Relaxed crystal structures

Cs2MgSe2 (Ibam), relaxed in HSEsol:
{"group": "Ibam", "cell": {"a": 7.552, "b": 14.25, "c": 6.728}, "sites": [["Cs", "8j", 0.1613, 0.3517, 0], ["Mg", "4a", 0, 0, 0.25], ["Se", "8j", 0.1824, 0.0984, 0]]}

Cs2MgPd2Se4 (Fmmm), relaxed in HSEsol:
{"group": "Fmmm", "cell": {"a": 6.56, "b": 10.771, "c": 15.128}, "sites": [["Cs", "8i", 0, 0, 0.1691], ["Mg", "4b", 0, 0, 0.5], ["Pd", "8e", 0.25, 0.25, 0], ["Se", "16m", 0, 0.3179, 0.1104]]}

Cs2Pd2Se5 (Fmmm), relaxed in HSEsol:
{"group": "Fmmm", "cell": {"a": 6.27, "b": 12.079, "c": 13.63}, "sites": [["Cs", "8i", 0, 0, 0.1462], ["Se", "4b", 0, 0, 0.5], ["Pd", "8e", 0.25, 0.25, 0], ["Se", "16m", 0, 0.3256, 0.1197]]}

CsAgMgSe2 (I-4m2), relaxed in HSEsol:
{"group": "I-4m2", "cell": {"a": 4.319, "c": 14.744}, "sites": [["Cs", "2a", 0, 0, 0], ["Mg", "2c", 0, 0.5, 0.25], ["Ag", "2d", 0, 0.5, 0.75], ["Se", "4e", 0, 0, 0.3548]]}

CsTlMgSe2 (I-4m2), relaxed in HSEsol:
{"group": "I-4m2", "cell": {"a": 4.693, "c": 15.09}, "sites": [["Cs", "2a", 0, 0, 0], ["Mg", "2c", 0, 0.5, 0.25], ["Tl", "2d", 0, 0.5, 0.75], ["Se", "4e", 0, 0, 0.3643]]}

CsTlSe2 (I-4m2), relaxed in HSEsol:
{"group": "I-4m2", "cell": {"a": 4.189, "c": 15.018}, "sites": [["Cs", "2a", 0, 0, 0], ["Tl", "2d", 0, 0.5, 0.75], ["Se", "4e", 0, 0, 0.3581]]}

CsNbSe3 (P63mc), relaxed in HSEsol:
{"group": "P6_3mc", "cell": {"a": 7.54, "c": 6.096}, "sites": [["Cs", "2b", "1/3", "2/3", 0.75], ["Nb", "2a", 0, 0, 0.0542], ["Se", "6c", 0.1598, 0.8402, 0.2543]]}
